Relaxed structures: Pmmn CrSBr(001) on Fd-3m Si(100)

8 cells of CrSBr(001) on 9 of Si(100), with [1-10] along [011]; the film is strained by +2.8% and −3.5% in the plane and +0.4% along its normal. The learned potential PET-MAD placed the film on the substrate, for up to three pairs of terminations. DFT then relaxed up to 6 Å on each side of the interface, with the rest of the substrate held and the rest of the film rigid, and the same atoms of each slab alone.

The interface (48 Br, 48 Cr, 18 H, 48 S and 153 Si atoms), relaxed in r2SCAN+rVV10:
315
Lattice="-11.5209 0 0 -3.8403 -11.5209 0 0 0 60.48" pbc="T T F"
H -13.438 -9.861 6.537
H -9.598 -9.861 6.537
H -5.758 -9.861 6.537
H -13.438 -6.021 6.537
H -9.598 -6.021 6.537
H -5.758 -6.021 6.537
H -9.598 -2.181 6.537
H -5.758 -2.181 6.537
H -1.918 -2.181 6.537
H -13.447 -7.83 7.687
H -9.606 -7.83 7.687
H -5.766 -7.83 7.687
H -9.606 -3.99 7.687
H -5.766 -3.99 7.687
H -1.926 -3.99 7.687
H -9.606 -0.15 7.687
H -5.766 -0.15 7.687
H -1.926 -0.15 7.687
Si -13.441 -9.298 7.911
Si -9.601 -9.298 7.911
Si -5.761 -9.298 7.911
Si -9.601 -5.457 7.911
Si -5.761 -5.457 7.911
Si -1.921 -5.457 7.911
Si -9.601 -1.617 7.911
Si -5.761 -1.617 7.911
Si -1.921 -1.617 7.911
Si -11.522 -9.625 9.202
Si -7.682 -9.625 9.202
Si -3.842 -9.625 9.202
Si -11.522 -5.785 9.202
Si -7.682 -5.785 9.202
Si -3.842 -5.785 9.202
Si -11.522 -1.945 9.202
Si -7.682 -1.945 9.202
Si -3.842 -1.945 9.202
Si -11.521 -7.703 10.559
Si -7.68 -7.703 10.559
Si -3.84 -7.703 10.559
Si -11.521 -3.863 10.559
Si -7.68 -3.863 10.559
Si -3.84 -3.863 10.559
Si -11.521 -0.022 10.559
Si -7.68 -0.022 10.559
Si -3.84 -0.022 10.559
Si -13.441 -11.519 11.915
Si -9.601 -11.519 11.915
Si -5.761 -11.519 11.915
Si -13.441 -7.679 11.915
Si -9.601 -7.679 11.915
Si -5.761 -7.679 11.915
Si -9.601 -3.838 11.915
Si -5.761 -3.838 11.915
Si -1.921 -3.838 11.915
Si -13.441 -9.601 13.269
Si -9.601 -9.601 13.269
Si -5.76 -9.601 13.269
Si -9.601 -5.76 13.269
Si -5.76 -5.76 13.269
Si -1.92 -5.76 13.269
Si -9.601 -1.92 13.269
Si -5.76 -1.92 13.269
Si -1.92 -1.92 13.269
Si -11.521 -9.601 14.627
Si -7.681 -9.601 14.627
Si -3.84 -9.601 14.627
Si -11.521 -5.76 14.627
Si -7.681 -5.76 14.627
Si -3.84 -5.76 14.627
Si -11.521 -1.92 14.627
Si -7.681 -1.92 14.627
Si -3.84 -1.92 14.627
Si -11.521 -7.681 15.985
Si -7.681 -7.681 15.985
Si -3.84 -7.681 15.985
Si -11.521 -3.84 15.985
Si -7.681 -3.84 15.985
Si -3.84 -3.84 15.985
Si -7.681 0 15.985
Si -3.84 0 15.985
Si 0 0 15.985
Si -13.441 -7.681 17.343
Si -9.601 -7.681 17.343
Si -5.76 -7.681 17.343
Si -9.601 -3.84 17.343
Si -5.76 -3.84 17.343
Si -1.92 -3.84 17.343
Si -9.601 0 17.343
Si -5.76 0 17.343
Si -1.92 0 17.343
Si -13.441 -9.601 18.7
Si -9.601 -9.601 18.7
Si -5.76 -9.601 18.7
Si -9.601 -5.76 18.7
Si -5.76 -5.76 18.7
Si -1.92 -5.76 18.7
Si -9.601 -1.92 18.7
Si -5.76 -1.92 18.7
Si -1.92 -1.92 18.7
Si -11.521 -9.601 20.058
Si -7.681 -9.601 20.058
Si -3.84 -9.601 20.058
Si -11.521 -5.76 20.058
Si -7.681 -5.76 20.058
Si -3.84 -5.76 20.058
Si -11.521 -1.92 20.058
Si -7.681 -1.92 20.058
Si -3.84 -1.92 20.058
Si -11.521 -7.681 21.416
Si -7.681 -7.681 21.416
Si -3.84 -7.681 21.416
Si -11.521 -3.84 21.416
Si -7.681 -3.84 21.416
Si -3.84 -3.84 21.416
Si -7.681 0 21.416
Si -3.84 0 21.416
Si 0 0 21.416
Si -13.441 -7.681 22.774
Si -9.601 -7.681 22.774
Si -5.76 -7.681 22.774
Si -9.601 -3.84 22.774
Si -5.76 -3.84 22.774
Si -1.92 -3.84 22.774
Si -9.601 0 22.774
Si -5.76 0 22.774
Si -1.92 0 22.774
Si -13.441 -9.601 24.131
Si -9.601 -9.601 24.131
Si -5.76 -9.601 24.131
Si -9.601 -5.76 24.131
Si -5.76 -5.76 24.131
Si -1.92 -5.76 24.131
Si -9.601 -1.92 24.131
Si -5.76 -1.92 24.131
Si -1.92 -1.92 24.131
Si -11.513 -9.606 25.429
Si -7.687 -9.622 25.527
Si -3.828 -9.592 25.533
Si -7.683 -5.846 25.482
Si -3.837 -5.758 25.53
Si -11.526 -5.686 25.476
Si -7.688 -1.975 25.476
Si -3.849 -1.916 25.534
Si -11.519 -1.847 25.49
Si -11.513 -7.654 26.74
Si -7.7 -3.943 26.823
Si -7.677 -0.014 26.769
Si -7.701 -7.715 26.939
Si -3.851 -7.679 26.929
Si -3.842 -3.841 26.912
Si -11.522 -3.748 26.861
Si -3.879 -0.002 26.926
Si -15.333 -11.49 26.955
Si -9.692 -7.802 28.233
Si -13.376 -7.674 28.21
Si -9.577 -3.747 28.225
Si -5.811 -11.48 28.302
Si -9.681 -11.439 28.265
Si -5.773 -7.694 28.345
Si -5.777 -3.964 28.257
Si -1.929 -3.711 28.301
Si -9.509 -0.105 28.277
Si -6.732 -1.953 28.987
Si -12.459 -9.633 29.113
Si -10.332 -5.755 29.142
Si -12.645 -5.708 29.226
Si -0.98 -1.826 29.346
Si -4.907 -9.609 29.423
Si -6.632 -5.797 29.463
Si -10.173 -9.608 29.7
Si -9 -1.962 29.661
Br -13.172 -9.103 32.256
Br -7.369 -9.084 32.261
Br -9.34 -6.206 32.26
Br -3.574 -6.207 32.254
Br -11.255 -3.349 32.302
Br -5.482 -3.315 32.27
Br -1.647 -0.465 32.28
Br -7.365 -0.418 32.313
Cr -12.192 -10.523 34.123
Cr -6.44 -10.526 34.116
Cr -8.351 -7.65 34.106
Cr -2.61 -7.641 34.105
Cr -10.287 -4.769 34.12
Cr -4.52 -4.765 34.108
Cr -6.437 -1.886 34.126
Cr -0.677 -1.894 34.123
S -10.276 -9.085 34.486
S -4.519 -9.089 34.488
S -12.204 -6.209 34.488
S -6.44 -6.204 34.485
S -8.361 -3.326 34.489
S -2.6 -3.326 34.492
S -10.277 -0.447 34.489
S -4.517 -0.446 34.494
S -13.164 -9.079 35.727
S -7.398 -9.085 35.733
S -9.316 -6.213 35.728
S -3.561 -6.206 35.728
S -11.239 -3.329 35.744
S -5.477 -3.331 35.737
S -7.398 -0.444 35.745
S -1.637 -0.445 35.736
Cr -9.317 -10.525 36.123
Cr -3.558 -10.528 36.121
Cr -11.239 -7.647 36.119
Cr -5.479 -7.646 36.12
Cr -7.4 -4.766 36.121
Cr -1.64 -4.768 36.122
Cr -9.319 -1.886 36.123
Cr -3.558 -1.886 36.124
Br -10.279 -9.087 37.919
Br -4.518 -9.087 37.919
Br -12.199 -6.207 37.919
Br -6.439 -6.207 37.919
Br -8.359 -3.326 37.919
Br -2.598 -3.326 37.919
Br -10.279 -0.446 37.919
Br -4.518 -0.446 37.919
Br -13.159 -9.087 40.331
Br -7.399 -9.087 40.331
Br -9.319 -6.207 40.331
Br -3.558 -6.207 40.331
Br -11.239 -3.326 40.331
Br -5.479 -3.326 40.331
Br -7.399 -0.446 40.331
Br -1.638 -0.446 40.331
Cr -12.199 -10.527 42.116
Cr -6.439 -10.527 42.116
Cr -8.359 -7.647 42.116
Cr -2.598 -7.647 42.116
Cr -10.279 -4.766 42.116
Cr -4.518 -4.766 42.116
Cr -6.439 -1.886 42.116
Cr -0.678 -1.886 42.116
S -10.279 -9.087 42.522
S -4.518 -9.087 42.522
S -12.199 -6.207 42.522
S -6.439 -6.207 42.522
S -8.359 -3.326 42.522
S -2.598 -3.326 42.522
S -10.279 -0.446 42.522
S -4.518 -0.446 42.522
S -13.159 -9.087 43.735
S -7.399 -9.087 43.735
S -9.319 -6.207 43.735
S -3.558 -6.207 43.735
S -11.239 -3.326 43.735
S -5.479 -3.326 43.735
S -7.399 -0.446 43.735
S -1.638 -0.446 43.735
Cr -9.319 -10.527 44.141
Cr -3.558 -10.527 44.141
Cr -11.239 -7.647 44.141
Cr -5.479 -7.647 44.141
Cr -7.399 -4.766 44.141
Cr -1.638 -4.766 44.141
Cr -9.319 -1.886 44.141
Cr -3.558 -1.886 44.141
Br -10.279 -9.087 45.925
Br -4.518 -9.087 45.925
Br -12.199 -6.207 45.925
Br -6.439 -6.207 45.925
Br -8.359 -3.326 45.925
Br -2.598 -3.326 45.925
Br -10.279 -0.446 45.925
Br -4.518 -0.446 45.925
Br -13.159 -9.087 48.337
Br -7.399 -9.087 48.337
Br -9.319 -6.207 48.337
Br -3.558 -6.207 48.337
Br -11.239 -3.326 48.337
Br -5.479 -3.326 48.337
Br -7.399 -0.446 48.337
Br -1.638 -0.446 48.337
Cr -12.199 -10.527 50.122
Cr -6.439 -10.527 50.122
Cr -8.359 -7.647 50.122
Cr -2.598 -7.647 50.122
Cr -10.279 -4.766 50.122
Cr -4.518 -4.766 50.122
Cr -6.439 -1.886 50.122
Cr -0.678 -1.886 50.122
S -10.279 -9.087 50.528
S -4.518 -9.087 50.528
S -12.199 -6.207 50.528
S -6.439 -6.207 50.528
S -8.359 -3.326 50.528
S -2.598 -3.326 50.528
S -10.279 -0.446 50.528
S -4.518 -0.446 50.528
S -13.159 -9.087 51.741
S -7.399 -9.087 51.741
S -9.319 -6.207 51.741
S -3.558 -6.207 51.741
S -11.239 -3.326 51.741
S -5.479 -3.326 51.741
S -7.399 -0.446 51.741
S -1.638 -0.446 51.741
Cr -9.319 -10.527 52.147
Cr -3.558 -10.527 52.147
Cr -11.239 -7.647 52.147
Cr -5.479 -7.647 52.147
Cr -7.399 -4.766 52.147
Cr -1.638 -4.766 52.147
Cr -9.319 -1.886 52.147
Cr -3.558 -1.886 52.147
Br -10.279 -9.087 53.931
Br -4.518 -9.087 53.931
Br -12.199 -6.207 53.931
Br -6.439 -6.207 53.931
Br -8.359 -3.326 53.931
Br -2.598 -3.326 53.931
Br -10.279 -0.446 53.931
Br -4.518 -0.446 53.931

The strained slab of Pmmn CrSBr(001) alone (48 Br, 48 Cr and 48 S atoms), relaxed in r2SCAN+rVV10:
144
Lattice="-11.5209 0 0 -3.8403 -11.5209 0 0 0 35.84" pbc="T T F"
Br -13.16 -9.085 7.099
Br -7.4 -9.085 7.099
Br -9.32 -6.205 7.099
Br -3.559 -6.205 7.099
Br -11.24 -3.324 7.099
Br -5.48 -3.324 7.099
Br -7.4 -0.444 7.099
Br -1.639 -0.444 7.099
Cr -12.2 -10.525 8.9
Cr -6.439 -10.525 8.9
Cr -8.36 -7.644 8.9
Cr -2.599 -7.644 8.9
Cr -10.28 -4.764 8.9
Cr -4.519 -4.764 8.9
Cr -6.439 -1.884 8.9
Cr -0.679 -1.884 8.9
S -10.28 -9.085 9.296
S -4.519 -9.085 9.296
S -12.2 -6.205 9.296
S -6.439 -6.205 9.296
S -8.36 -3.324 9.296
S -2.599 -3.324 9.296
S -10.28 -0.444 9.296
S -4.519 -0.444 9.296
S -13.16 -9.085 10.525
S -7.399 -9.085 10.525
S -9.32 -6.204 10.525
S -3.559 -6.204 10.525
S -11.24 -3.324 10.525
S -5.479 -3.324 10.525
S -7.399 -0.444 10.525
S -1.639 -0.444 10.525
Cr -9.319 -10.525 10.918
Cr -3.559 -10.525 10.918
Cr -11.239 -7.644 10.918
Cr -5.479 -7.644 10.918
Cr -7.399 -4.764 10.918
Cr -1.639 -4.764 10.918
Cr -9.319 -1.884 10.918
Cr -3.559 -1.884 10.918
Br -10.279 -9.084 12.711
Br -4.519 -9.084 12.711
Br -12.199 -6.204 12.711
Br -6.439 -6.204 12.711
Br -8.359 -3.324 12.711
Br -2.598 -3.324 12.711
Br -10.279 -0.444 12.711
Br -4.519 -0.444 12.711
Br -13.159 -9.084 15.123
Br -7.399 -9.084 15.123
Br -9.319 -6.204 15.123
Br -3.558 -6.204 15.123
Br -11.239 -3.324 15.123
Br -5.479 -3.324 15.123
Br -7.399 -0.444 15.123
Br -1.638 -0.444 15.123
Cr -12.199 -10.524 16.908
Cr -6.439 -10.524 16.908
Cr -8.359 -7.644 16.908
Cr -2.598 -7.644 16.908
Cr -10.279 -4.764 16.908
Cr -4.519 -4.764 16.908
Cr -6.439 -1.884 16.908
Cr -0.678 -1.884 16.908
S -10.279 -9.084 17.314
S -4.519 -9.084 17.314
S -12.199 -6.204 17.314
S -6.439 -6.204 17.314
S -8.359 -3.324 17.314
S -2.598 -3.324 17.314
S -10.279 -0.444 17.314
S -4.519 -0.444 17.314
S -13.159 -9.084 18.526
S -7.399 -9.084 18.526
S -9.319 -6.204 18.526
S -3.558 -6.204 18.526
S -11.239 -3.324 18.526
S -5.479 -3.324 18.526
S -7.399 -0.444 18.526
S -1.638 -0.444 18.526
Cr -9.319 -10.524 18.932
Cr -3.558 -10.524 18.932
Cr -11.239 -7.644 18.932
Cr -5.479 -7.644 18.932
Cr -7.399 -4.764 18.932
Cr -1.638 -4.764 18.932
Cr -9.319 -1.884 18.932
Cr -3.558 -1.884 18.932
Br -10.279 -9.084 20.717
Br -4.519 -9.084 20.717
Br -12.199 -6.204 20.717
Br -6.439 -6.204 20.717
Br -8.359 -3.324 20.717
Br -2.598 -3.324 20.717
Br -10.279 -0.444 20.717
Br -4.519 -0.444 20.717
Br -13.159 -9.084 23.129
Br -7.399 -9.084 23.129
Br -9.319 -6.204 23.129
Br -3.558 -6.204 23.129
Br -11.239 -3.324 23.129
Br -5.479 -3.324 23.129
Br -7.399 -0.444 23.129
Br -1.638 -0.444 23.129
Cr -12.199 -10.524 24.914
Cr -6.439 -10.524 24.914
Cr -8.359 -7.644 24.914
Cr -2.598 -7.644 24.914
Cr -10.279 -4.764 24.914
Cr -4.519 -4.764 24.914
Cr -6.439 -1.884 24.914
Cr -0.678 -1.884 24.914
S -10.279 -9.084 25.32
S -4.519 -9.084 25.32
S -12.199 -6.204 25.32
S -6.439 -6.204 25.32
S -8.359 -3.324 25.32
S -2.598 -3.324 25.32
S -10.279 -0.444 25.32
S -4.519 -0.444 25.32
S -13.159 -9.084 26.532
S -7.399 -9.084 26.532
S -9.319 -6.204 26.532
S -3.558 -6.204 26.532
S -11.239 -3.324 26.532
S -5.479 -3.324 26.532
S -7.399 -0.444 26.532
S -1.638 -0.444 26.532
Cr -9.319 -10.524 26.939
Cr -3.558 -10.524 26.939
Cr -11.239 -7.644 26.939
Cr -5.479 -7.644 26.939
Cr -7.399 -4.764 26.939
Cr -1.638 -4.764 26.939
Cr -9.319 -1.884 26.939
Cr -3.558 -1.884 26.939
Br -10.279 -9.084 28.723
Br -4.519 -9.084 28.723
Br -12.199 -6.204 28.723
Br -6.439 -6.204 28.723
Br -8.359 -3.324 28.723
Br -2.598 -3.324 28.723
Br -10.279 -0.444 28.723
Br -4.519 -0.444 28.723
